Relaxed crystal structures

Mg16ZnAl12 (I-43m), relaxed in r2SCAN:
{"group": "I-43m", "cell": {"a": 10.426}, "sites": [["Mg", "8c", 0.1657, 0.1657, 0.1657], ["Mg", "24g", 0.1432, 0.1432, 0.4565], ["Zn", "2a", 0, 0, 0], ["Al", "24g", 0.0911, 0.0911, 0.7238]]}

Mg16TiAl12 (I-43m), no spin, relaxed in r2SCAN:
{"group": "I-43m", "cell": {"a": 10.376}, "sites": [["Mg", "8c", 0.1718, 0.1718, 0.1718], ["Mg", "24g", 0.1429, 0.1429, 0.46], ["Ti", "2a", 0, 0, 0], ["Al", "24g", 0.0891, 0.0891, 0.7271]]}

Mg16InAl12 (I-43m), relaxed in r2SCAN:
{"group": "I-43m", "cell": {"a": 10.471}, "sites": [["Mg", "8c", 0.1716, 0.1716, 0.1716], ["Mg", "24g", 0.143, 0.143, 0.4575], ["In", "2a", 0, 0, 0], ["Al", "24g", 0.0918, 0.0918, 0.7224]]}

TmMg16Al12 (I-43m), relaxed in r2SCAN:
{"group": "I-43m", "cell": {"a": 10.445}, "sites": [["Tm", "2a", 0, 0, 0], ["Mg", "8c", 0.1782, 0.1782, 0.1782], ["Mg", "24g", 0.1424, 0.1424, 0.4614], ["Al", "24g", 0.0905, 0.0905, 0.7234]]}

Mg16Al12Sn (I-43m), relaxed in r2SCAN:
{"group": "I-43m", "cell": {"a": 10.477}, "sites": [["Mg", "8c", 0.1712, 0.1712, 0.1712], ["Mg", "24g", 0.1432, 0.1432, 0.4574], ["Sn", "2a", 0, 0, 0], ["Al", "24g", 0.0915, 0.0915, 0.7225]]}
